Relaxed structures from a DFT study of these cases:
- Sb in place of one Ni atom 0.3 Å below the Ni/Si-terminated NiSi(111) surface; axes b < a < c
- Sb in place of one Ni atom 0.5 Å below the Ni/Si-terminated NiSi(111) surface; axes b < a < c
- Sb in place of one Ni atom 1.7 Å below the Ni/Si-terminated NiSi(111) surface; axes b < a < c
- Sb in place of one Ni atom 4.0 Å below the Ni/Si-terminated NiSi(111) surface; axes b < a < c

They can include metastable forms, forms that only their symmetry keeps from distorting, and reference structures, such as a clean host or a free molecule. Many lattices were held, and may come from another functional. Learned potentials proposed many of the starting structures, and made any amorphous part.

A slab (35 Ni, 1 Sb and 40 Si atoms), relaxed in rev-vdW-DF2 with the first 26 atoms held:
76
Lattice="10.154 0 0 -0.47 7.5943 0 0 0 24.3" pbc="T T F"
Si 8.977 0.833 5.5
Si 3.665 4.63 5.5
Ni 1.128 0.699 5.714
Ni 5.97 4.496 5.714
Si 5.958 2.223 5.849
Si 0.646 6.02 5.849
Si 3.379 1.497 5.925
Si 8.221 5.294 5.925
Ni 8.209 3.022 6.06
Ni 2.897 6.819 6.06
Si 0.36 2.887 6.274
Si 5.202 6.684 6.274
Ni 7.278 0.711 7.01
Ni 1.966 4.508 7.01
Ni 4.285 3.147 7.279
Ni 9.127 6.944 7.279
Si 1.049 0.97 8.015
Si 5.891 4.768 8.015
Ni 3.354 0.836 8.229
Ni 8.196 4.633 8.229
Si 5.605 1.635 8.44
Si 8.184 2.361 8.365
Si 0.293 5.432 8.44
Si 2.872 6.158 8.365
Ni 0.281 3.159 8.575
Ni 5.123 6.956 8.575
Si 2.585 3.022 8.773
Si 7.427 6.811 8.764
Ni 9.504 0.857 9.541
Ni 4.191 4.648 9.558
Ni 6.478 3.29 9.81
Ni 1.183 7.095 9.806
Si 3.242 1.141 10.527
Si 8.075 4.926 10.523
Ni 0.245 4.805 10.75
Ni 5.559 1 10.763
Si 7.813 1.784 10.925
Si 0.215 2.53 10.885
Si 2.503 5.578 10.942
Si 5.072 6.313 10.896
Ni 2.462 3.305 11.087
Ni 7.309 7.093 11.059
Si 9.625 6.984 11.315
Si 4.779 3.178 11.356
Ni 1.533 1.016 12.04
Ni 6.378 4.787 12.061
Ni 8.68 3.456 12.275
Ni 3.389 7.258 12.281
Si 5.429 1.301 13.088
Si 0.135 5.092 13.06
Ni 7.733 1.11 13.158
Ni 2.431 4.945 13.223
Si 2.402 2.681 13.424
Si 7.245 6.463 13.365
Si 9.991 1.957 13.465
Si 4.675 5.72 13.485
Ni 9.513 7.288 13.618
Ni 4.712 3.454 13.689
Si 1.696 7.142 13.793
Si 7.032 3.294 13.908
Ni 8.568 5.027 14.525
Ni 3.743 1.205 14.609
Ni 0.689 3.622 14.836
Ni 5.532 7.404 14.832
Si 7.725 1.07 15.525
Si 2.225 5.202 15.614
Ni 4.635 5.213 15.748
Ni 9.945 1.418 15.756
Si 2.002 2.151 16.039
Si 4.291 3.025 16.014
Si 8.439 3.3 16.026
Si 6.96 5.949 15.982
Si 9.384 6.725 15.962
Ni 1.41 7.44 15.989
Si 3.673 7.205 16.297
Sb 6.265 3.914 17.655

A slab (35 Ni, 1 Sb and 40 Si atoms), relaxed in rev-vdW-DF2 with the first 26 atoms held:
76
Lattice="10.154 0 0 -0.47 7.5943 0 0 0 24.3" pbc="T T F"
Si 8.977 0.833 5.5
Si 3.665 4.63 5.5
Ni 1.128 0.699 5.714
Ni 5.97 4.496 5.714
Si 5.958 2.223 5.849
Si 0.646 6.02 5.849
Si 3.379 1.497 5.925
Si 8.221 5.294 5.925
Ni 8.209 3.022 6.06
Ni 2.897 6.819 6.06
Si 0.36 2.887 6.274
Si 5.202 6.684 6.274
Ni 7.278 0.711 7.01
Ni 1.966 4.508 7.01
Ni 4.285 3.147 7.279
Ni 9.127 6.944 7.279
Si 1.049 0.97 8.015
Si 5.891 4.768 8.015
Ni 3.354 0.836 8.229
Ni 8.196 4.633 8.229
Si 5.605 1.635 8.44
Si 8.184 2.361 8.365
Si 0.293 5.432 8.44
Si 2.872 6.158 8.365
Ni 0.281 3.159 8.575
Ni 5.123 6.956 8.575
Si 2.586 3.024 8.767
Si 7.43 6.821 8.779
Ni 9.495 0.86 9.56
Ni 4.195 4.651 9.559
Ni 6.5 3.285 9.807
Ni 1.194 7.094 9.8
Si 3.254 1.143 10.516
Si 8.098 4.93 10.515
Ni 0.261 4.803 10.749
Ni 5.568 1.01 10.751
Si 0.213 2.536 10.877
Si 5.079 6.336 10.867
Si 7.792 1.775 11.035
Si 2.51 5.585 10.968
Ni 2.471 3.31 11.081
Ni 7.334 7.107 11.107
Si 4.786 3.162 11.328
Si 9.645 6.963 11.298
Ni 1.543 1.02 12.013
Ni 6.38 4.8 12.004
Ni 8.674 3.473 12.289
Ni 3.403 7.275 12.289
Si 5.481 1.324 13.084
Si 0.13 5.076 13.08
Ni 2.44 4.942 13.258
Si 10.026 1.94 13.413
Si 2.386 2.682 13.41
Si 4.68 5.691 13.382
Si 7.229 6.468 13.402
Ni 7.787 1.178 13.484
Ni 4.677 3.444 13.64
Ni 9.496 7.25 13.568
Si 6.964 3.382 13.845
Si 1.669 7.131 13.772
Ni 3.713 1.194 14.547
Ni 8.537 4.991 14.586
Ni 5.439 7.372 14.717
Ni 0.653 3.588 14.851
Ni 9.868 1.307 15.635
Si 2.113 5.202 15.647
Ni 4.477 5.176 15.601
Si 8.504 3.111 15.862
Si 6.713 5.723 15.907
Si 9.428 6.629 15.905
Si 7.696 0.618 15.984
Si 2.002 2.141 16.003
Si 4.409 2.963 15.978
Ni 1.372 7.461 15.968
Si 3.616 7.179 16.222
Sb 6.535 2.412 17.54

A slab (35 Ni, 1 Sb and 40 Si atoms), relaxed in rev-vdW-DF2 with the first 26 atoms held:
76
Lattice="10.154 0 0 -0.47 7.5943 0 0 0 24.3" pbc="T T F"
Si 8.977 0.833 5.5
Si 3.665 4.63 5.5
Ni 1.128 0.699 5.714
Ni 5.97 4.496 5.714
Si 5.958 2.223 5.849
Si 0.646 6.02 5.849
Si 3.379 1.497 5.925
Si 8.221 5.294 5.925
Ni 8.209 3.022 6.06
Ni 2.897 6.819 6.06
Si 0.36 2.887 6.274
Si 5.202 6.684 6.274
Ni 7.278 0.711 7.01
Ni 1.966 4.508 7.01
Ni 4.285 3.147 7.279
Ni 9.127 6.944 7.279
Si 1.049 0.97 8.015
Si 5.891 4.768 8.015
Ni 3.354 0.836 8.229
Ni 8.196 4.633 8.229
Si 5.605 1.635 8.44
Si 8.184 2.361 8.365
Si 0.293 5.432 8.44
Si 2.872 6.158 8.365
Ni 0.281 3.159 8.575
Ni 5.123 6.956 8.575
Si 2.584 3.017 8.767
Si 7.427 6.82 8.777
Ni 4.189 4.653 9.544
Ni 9.503 0.852 9.558
Ni 6.492 3.294 9.793
Ni 1.174 7.093 9.802
Si 3.237 1.132 10.524
Si 8.087 4.928 10.527
Ni 5.558 1 10.75
Ni 0.247 4.801 10.757
Si 0.218 2.523 10.901
Si 2.499 5.58 10.934
Si 5.062 6.325 10.876
Si 7.81 1.778 10.952
Ni 2.465 3.301 11.074
Ni 7.314 7.096 11.098
Si 4.783 3.175 11.302
Si 9.631 6.978 11.337
Ni 1.54 1.021 12.048
Ni 6.368 4.805 12.02
Ni 8.701 3.452 12.278
Ni 3.382 7.259 12.285
Si 5.458 1.297 13.068
Si 0.11 5.106 13.085
Ni 7.759 1.138 13.245
Ni 2.43 4.951 13.197
Si 2.415 2.68 13.396
Si 7.285 6.434 13.416
Si 9.99 1.945 13.54
Si 4.673 5.726 13.457
Ni 4.686 3.47 13.595
Ni 9.532 7.279 13.652
Si 7.016 3.373 13.795
Si 1.688 7.128 13.803
Ni 3.761 1.218 14.586
Ni 8.608 4.957 14.658
Ni 0.77 3.624 14.791
Ni 5.53 7.389 14.802
Si 7.424 1.384 15.609
Si 2.253 5.192 15.595
Ni 4.673 5.189 15.729
Si 6.953 5.931 15.948
Si 9.032 7.461 15.908
Si 2.224 2.285 16.029
Si 4.663 2.947 15.957
Ni 6.881 3.609 16.046
Ni 1.37 7.488 15.986
Si 9.236 3.018 16.17
Si 3.63 7.172 16.236
Sb 0.569 1.314 17.878

A slab (35 Ni, 1 Sb and 40 Si atoms), relaxed in rev-vdW-DF2 with the first 26 atoms held:
76
Lattice="10.154 0 0 -0.47 7.5943 0 0 0 24.3" pbc="T T F"
Si 8.977 0.833 5.5
Si 3.665 4.63 5.5
Ni 1.128 0.699 5.714
Ni 5.97 4.496 5.714
Si 5.958 2.223 5.849
Si 0.646 6.02 5.849
Si 3.379 1.497 5.925
Si 8.221 5.294 5.925
Ni 8.209 3.022 6.06
Ni 2.897 6.819 6.06
Si 0.36 2.887 6.274
Si 5.202 6.684 6.274
Ni 7.278 0.711 7.01
Ni 1.966 4.508 7.01
Ni 4.285 3.147 7.279
Ni 9.127 6.944 7.279
Si 1.049 0.97 8.015
Si 5.891 4.768 8.015
Ni 3.354 0.836 8.229
Ni 8.196 4.633 8.229
Si 5.605 1.635 8.44
Si 8.184 2.361 8.365
Si 0.293 5.432 8.44
Si 2.872 6.158 8.365
Ni 0.281 3.159 8.575
Ni 5.123 6.956 8.575
Si 2.585 3.019 8.779
Si 7.431 6.821 8.779
Ni 4.194 4.643 9.539
Ni 9.503 0.852 9.564
Ni 6.502 3.294 9.794
Ni 1.158 7.09 9.819
Si 3.225 1.135 10.52
Si 8.1 4.931 10.523
Ni 5.56 0.996 10.723
Ni 0.256 4.808 10.795
Si 0.222 2.528 10.888
Si 2.518 5.582 10.899
Si 5.077 6.318 10.864
Si 7.804 1.771 10.966
Ni 2.475 3.299 11.104
Ni 7.316 7.098 11.103
Si 4.791 3.161 11.282
Si 9.625 6.989 11.387
Ni 6.377 4.798 12.015
Ni 1.527 1.022 12.066
Ni 3.405 7.258 12.245
Ni 8.682 3.449 12.293
Si 5.449 1.281 13.032
Ni 2.408 4.933 13.147
Si 0.105 5.05 13.123
Ni 7.746 1.142 13.297
Si 4.661 5.696 13.41
Si 7.298 6.461 13.406
Si 9.993 1.964 13.472
Si 2.349 2.68 13.471
Ni 4.619 3.439 13.554
Si 1.711 7.092 13.749
Ni 9.54 7.269 13.742
Si 6.966 3.348 13.795
Ni 3.732 1.148 14.51
Ni 8.553 4.934 14.585
Ni 5.459 7.349 14.775
Ni 0.677 3.54 15.01
Si 2.328 5.136 15.485
Si 7.079 1.464 15.617
Ni 4.598 5.14 15.675
Si 6.826 5.896 15.899
Ni 1.414 7.427 15.944
Si 4.575 2.902 15.957
Ni 6.708 3.648 16.036
Si 2.313 2.132 16.111
Si -0.019 5.659 16.142
Sb 9.798 1.185 16.174
Si 3.679 7.177 16.313
Si 8.866 3.833 16.82

A slab (35 Ni, 1 Sb and 40 Si atoms), relaxed in rev-vdW-DF2 with the first 26 atoms held:
76
Lattice="10.154 0 0 -0.47 7.5943 0 0 0 24.3" pbc="T T F"
Si 8.977 0.833 5.5
Si 3.665 4.63 5.5
Ni 1.128 0.699 5.714
Ni 5.97 4.496 5.714
Si 5.958 2.223 5.849
Si 0.646 6.02 5.849
Si 3.379 1.497 5.925
Si 8.221 5.294 5.925
Ni 8.209 3.022 6.06
Ni 2.897 6.819 6.06
Si 0.36 2.887 6.274
Si 5.202 6.684 6.274
Ni 7.278 0.711 7.01
Ni 1.966 4.508 7.01
Ni 4.285 3.147 7.279
Ni 9.127 6.944 7.279
Si 1.049 0.97 8.015
Si 5.891 4.768 8.015
Ni 3.354 0.836 8.229
Ni 8.196 4.633 8.229
Si 5.605 1.635 8.44
Si 8.184 2.361 8.365
Si 0.293 5.432 8.44
Si 2.872 6.158 8.365
Ni 0.281 3.159 8.575
Ni 5.123 6.956 8.575
Si 2.582 3.02 8.775
Si 7.43 6.824 8.78
Ni 4.192 4.647 9.543
Ni 9.503 0.862 9.555
Ni 6.512 3.295 9.807
Ni 1.186 7.091 9.801
Si 3.228 1.138 10.532
Si 8.099 4.929 10.525
Ni 5.556 1.003 10.712
Ni 0.263 4.784 10.755
Si 0.21 2.511 10.933
Si 2.511 5.574 10.937
Si 5.072 6.328 10.865
Si 7.809 1.775 11.001
Ni 2.458 3.296 11.1
Ni 7.319 7.105 11.102
Si 4.787 3.175 11.291
Si 9.635 6.967 11.293
Ni 6.384 4.823 12.032
Ni 1.538 1.021 12.078
Ni 8.7 3.469 12.31
Ni 3.387 7.253 12.27
Si 5.477 1.308 13.009
Si 0.131 5.073 13.082
Ni 2.416 4.942 13.217
Ni 7.779 1.169 13.35
Si 4.66 5.713 13.42
Si 7.274 6.48 13.429
Si 2.38 2.675 13.454
Ni 4.67 3.457 13.573
Ni 9.506 7.272 13.551
Si 9.969 1.942 13.657
Si 6.994 3.367 13.783
Si 1.685 7.135 13.812
Ni 3.778 1.179 14.504
Ni 8.627 5.029 14.626
Ni 5.532 7.395 14.717
Ni 0.773 3.601 14.949
Si 2.321 5.211 15.609
Si 7.24 1.445 15.73
Ni 4.675 5.15 15.665
Si 9.705 6.757 15.806
Si 4.585 2.915 15.942
Ni 6.762 3.654 15.984
Si 6.852 5.91 16.025
Ni 1.659 7.446 16.028
Si 2.198 2.127 16.073
Si 9.049 3.367 16.212
Si 3.861 7.189 16.263
Sb 8.461 0.075 17.612

A slab (35 Ni, 1 Sb and 40 Si atoms), relaxed in rev-vdW-DF2 with the first 26 atoms held:
76
Lattice="10.154 0 0 -0.47 7.5943 0 0 0 24.3" pbc="T T F"
Si 8.977 0.833 5.5
Si 3.665 4.63 5.5
Ni 1.128 0.699 5.714
Ni 5.97 4.496 5.714
Si 5.958 2.223 5.849
Si 0.646 6.02 5.849
Si 3.379 1.497 5.925
Si 8.221 5.294 5.925
Ni 8.209 3.022 6.06
Ni 2.897 6.819 6.06
Si 0.36 2.887 6.274
Si 5.202 6.684 6.274
Ni 7.278 0.711 7.01
Ni 1.966 4.508 7.01
Ni 4.285 3.147 7.279
Ni 9.127 6.944 7.279
Si 1.049 0.97 8.015
Si 5.891 4.768 8.015
Ni 3.354 0.836 8.229
Ni 8.196 4.633 8.229
Si 5.605 1.635 8.44
Si 8.184 2.361 8.365
Si 0.293 5.432 8.44
Si 2.872 6.158 8.365
Ni 0.281 3.159 8.575
Ni 5.123 6.956 8.575
Si 2.587 3.028 8.768
Si 7.426 6.819 8.786
Ni 9.493 0.849 9.541
Ni 4.203 4.644 9.56
Ni 6.49 3.283 9.832
Ni 1.193 7.098 9.793
Si 3.258 1.138 10.518
Si 8.074 4.934 10.526
Ni 0.25 4.795 10.72
Ni 5.562 1.006 10.755
Si 0.226 2.521 10.865
Si 2.505 5.576 10.938
Si 5.063 6.327 10.894
Si 7.811 1.767 10.992
Ni 2.479 3.31 11.075
Ni 7.329 7.104 11.13
Si 9.651 6.969 11.287
Si 4.781 3.179 11.372
Ni 1.583 1.024 12.04
Ni 6.358 4.835 12.056
Ni 8.669 3.472 12.264
Ni 3.386 7.242 12.267
Si 0.113 5.074 13.04
Si 5.464 1.258 13.086
Ni 2.438 4.953 13.241
Ni 7.797 1.167 13.358
Si -0.111 1.972 13.362
Si 2.423 2.683 13.416
Si 7.221 6.474 13.449
Si 4.654 5.751 13.547
Ni 9.496 7.239 13.542
Ni 4.66 3.451 13.666
Si 6.981 3.363 13.828
Si 1.649 7.136 13.777
Ni 8.592 4.979 14.584
Ni 0.747 3.611 14.788
Ni 5.506 7.452 14.9
Ni 9.753 1.269 15.454
Sb 3.917 1.473 15.504
Si 2.206 5.216 15.574
Si 7.466 1.469 15.698
Ni 4.653 5.179 15.83
Si 9.406 6.673 15.925
Si 6.921 5.995 15.978
Ni 1.388 7.49 16.017
Ni 6.858 3.712 16.058
Si 9.131 3.382 16.375
Si 1.164 2.296 16.727
Si 3.503 6.736 16.958
Si 4.903 3.347 17.074

A slab (35 Ni, 1 Sb and 40 Si atoms), relaxed in rev-vdW-DF2 with the first 26 atoms held:
76
Lattice="10.154 0 0 -0.47 7.5943 0 0 0 24.3" pbc="T T F"
Si 8.977 0.833 5.5
Si 3.665 4.63 5.5
Ni 1.128 0.699 5.714
Ni 5.97 4.496 5.714
Si 5.958 2.223 5.849
Si 0.646 6.02 5.849
Si 3.379 1.497 5.925
Si 8.221 5.294 5.925
Ni 8.209 3.022 6.06
Ni 2.897 6.819 6.06
Si 0.36 2.887 6.274
Si 5.202 6.684 6.274
Ni 7.278 0.711 7.01
Ni 1.966 4.508 7.01
Ni 4.285 3.147 7.279
Ni 9.127 6.944 7.279
Si 1.049 0.97 8.015
Si 5.891 4.768 8.015
Ni 3.354 0.836 8.229
Ni 8.196 4.633 8.229
Si 5.605 1.635 8.44
Si 8.184 2.361 8.365
Si 0.293 5.432 8.44
Si 2.872 6.158 8.365
Ni 0.281 3.159 8.575
Ni 5.123 6.956 8.575
Si 2.582 3.022 8.769
Si 7.426 6.819 8.773
Ni 9.506 0.852 9.549
Ni 4.191 4.637 9.551
Ni 6.475 3.292 9.805
Ni 1.194 7.096 9.816
Si 3.256 1.156 10.514
Si 8.059 4.942 10.518
Ni 0.226 4.795 10.723
Ni 5.572 1.02 10.815
Si 7.814 1.782 10.917
Si 0.217 2.521 10.892
Si 2.483 5.541 10.939
Si 5.049 6.331 10.874
Ni 2.449 3.298 11.087
Ni 7.306 7.094 11.097
Si 9.637 6.974 11.314
Si 4.779 3.182 11.353
Ni 1.559 1.038 12.06
Ni 6.352 4.836 12.051
Ni 8.68 3.466 12.25
Ni 3.341 7.245 12.214
Si 0.166 5.058 13.05
Ni 7.639 1.125 13.153
Si 5.227 1.252 13.216
Ni 2.473 4.937 13.274
Si 2.535 2.639 13.434
Si 7.266 6.47 13.429
Si 9.938 1.945 13.463
Si 4.671 5.808 13.467
Ni 4.706 3.494 13.646
Ni 9.518 7.269 13.586
Si 1.674 7.126 13.75
Si 6.997 3.306 13.764
Ni 8.592 4.951 14.504
Ni 0.706 3.602 14.827
Ni 5.589 7.427 14.898
Si 7.726 1.377 15.47
Ni 9.963 1.382 15.728
Si 2.163 5.212 15.675
Ni 4.56 5.26 15.699
Si 2.096 2.022 15.816
Si 4.254 3.082 15.931
Ni 6.644 3.587 15.949
Ni 1.34 7.39 15.934
Si 6.932 5.831 16.015
Si 9.269 6.718 15.969
Si 3.572 7.277 16.107
Si 8.995 3.434 16.272
Sb 5.798 1.35 17.313

A slab (35 Ni, 1 Sb and 40 Si atoms), relaxed in rev-vdW-DF2 with the first 26 atoms held:
76
Lattice="10.154 0 0 -0.47 7.5943 0 0 0 24.3" pbc="T T F"
Si 8.977 0.833 5.5
Si 3.665 4.63 5.5
Ni 1.128 0.699 5.714
Ni 5.97 4.496 5.714
Si 5.958 2.223 5.849
Si 0.646 6.02 5.849
Si 3.379 1.497 5.925
Si 8.221 5.294 5.925
Ni 8.209 3.022 6.06
Ni 2.897 6.819 6.06
Si 0.36 2.887 6.274
Si 5.202 6.684 6.274
Ni 7.278 0.711 7.01
Ni 1.966 4.508 7.01
Ni 4.285 3.147 7.279
Ni 9.127 6.944 7.279
Si 1.049 0.97 8.015
Si 5.891 4.768 8.015
Ni 3.354 0.836 8.229
Ni 8.196 4.633 8.229
Si 5.605 1.635 8.44
Si 8.184 2.361 8.365
Si 0.293 5.432 8.44
Si 2.872 6.158 8.365
Ni 0.281 3.159 8.575
Ni 5.123 6.956 8.575
Si 2.608 3.038 8.81
Si 7.413 6.854 8.766
Ni 9.517 0.804 9.556
Ni 4.202 4.663 9.58
Ni 6.499 3.314 9.798
Ni 1.187 7.091 9.838
Si 8.044 5.071 10.419
Si 3.269 1.125 10.548
Si 0.537 2.399 10.694
Ni 5.568 0.993 10.79
Si 7.763 1.641 10.784
Ni 0.269 4.768 10.823
Si 5.084 6.315 10.928
Si 2.525 5.596 10.995
Ni 2.565 3.321 11.191
Ni 7.342 7.073 11.222
Si 4.86 3.185 11.359
Si 9.676 6.939 11.398
Ni 1.605 1.001 12.137
Ni 6.42 4.837 12.117
Ni 3.442 7.271 12.329
Sb 8.735 3.407 12.399
Si 5.515 1.279 13.138
Ni 2.561 4.958 13.313
Si 0.343 5.211 13.323
Ni 7.793 1.16 13.452
Si 2.476 2.686 13.522
Ni 4.68 3.497 13.635
Si 4.749 5.802 13.589
Si 7.3 6.474 13.563
Ni 9.554 7.233 13.698
Si 0.101 1.821 13.813
Si 1.811 7.178 13.913
Si 6.838 3.322 14.198
Ni 3.85 1.209 14.668
Ni 8.676 5.014 14.771
Ni 5.666 7.429 15.002
Ni 0.843 3.643 15.063
Si 7.684 1.394 15.837
Si 2.378 5.217 15.754
Ni 4.726 5.199 15.83
Ni 10.065 1.411 16.009
Si 4.598 2.973 16.08
Si 9.451 6.77 16.123
Ni 1.511 7.435 16.11
Si 2.215 2.123 16.172
Si 6.991 5.948 16.18
Ni 6.82 3.65 16.335
Si 3.778 7.219 16.402
Si 9.104 3.425 16.478

A slab (35 Ni, 1 Sb and 40 Si atoms), relaxed in rev-vdW-DF2 with the first 26 atoms held:
76
Lattice="10.154 0 0 -0.47 7.5943 0 0 0 24.3" pbc="T T F"
Si 8.977 0.833 5.5
Si 3.665 4.63 5.5
Ni 1.128 0.699 5.714
Ni 5.97 4.496 5.714
Si 5.958 2.223 5.849
Si 0.646 6.02 5.849
Si 3.379 1.497 5.925
Si 8.221 5.294 5.925
Ni 8.209 3.022 6.06
Ni 2.897 6.819 6.06
Si 0.36 2.887 6.274
Si 5.202 6.684 6.274
Ni 7.278 0.711 7.01
Ni 1.966 4.508 7.01
Ni 4.285 3.147 7.279
Ni 9.127 6.944 7.279
Si 1.049 0.97 8.015
Si 5.891 4.768 8.015
Ni 3.354 0.836 8.229
Ni 8.196 4.633 8.229
Si 5.605 1.635 8.44
Si 8.184 2.361 8.365
Si 0.293 5.432 8.44
Si 2.872 6.158 8.365
Ni 0.281 3.159 8.575
Ni 5.123 6.956 8.575
Si 2.581 3.026 8.776
Si 7.434 6.817 8.782
Ni 9.515 0.846 9.561
Ni 4.193 4.65 9.558
Ni 6.522 3.281 9.836
Ni 1.178 7.087 9.806
Si 3.217 1.149 10.519
Si 8.097 4.873 10.541
Ni 5.551 1.029 10.727
Ni 0.233 4.808 10.759
Si 5.008 6.379 10.857
Si 7.863 1.782 10.995
Si 0.118 2.576 10.957
Si 2.489 5.573 10.966
Ni 2.436 3.306 11.093
Ni 7.317 7.087 11.088
Si 4.759 3.172 11.326
Si 9.624 6.945 11.318
Ni 6.28 4.883 11.928
Ni 1.512 1.016 12.024
Ni 3.354 7.273 12.284
Si 5.412 1.247 13.041
Si 0.144 5.049 13.064
Ni 7.749 1.036 13.23
Ni 2.454 4.942 13.286
Si 9.959 1.948 13.426
Si 2.439 2.651 13.419
Si 4.673 5.755 13.428
Si 7.299 6.402 13.412
Ni 4.648 3.462 13.634
Ni 9.535 7.271 13.6
Sb 7.232 3.41 13.688
Si 1.672 7.147 13.795
Ni 3.786 1.161 14.618
Ni 8.726 5.103 14.725
Ni 0.699 3.606 14.805
Ni 5.592 7.391 14.813
Si 7.739 1.218 15.649
Si 2.157 5.251 15.629
Ni 4.596 5.218 15.667
Ni 9.994 1.408 15.763
Si 2.048 2.156 16.017
Si 4.273 3.067 16.016
Si 9.423 6.789 16.041
Ni 1.451 7.474 16.003
Ni 6.674 3.537 16.132
Si 6.882 5.828 16.054
Si 9.006 3.417 16.326
Si 3.706 7.164 16.374
Si 5.67 1.347 16.85
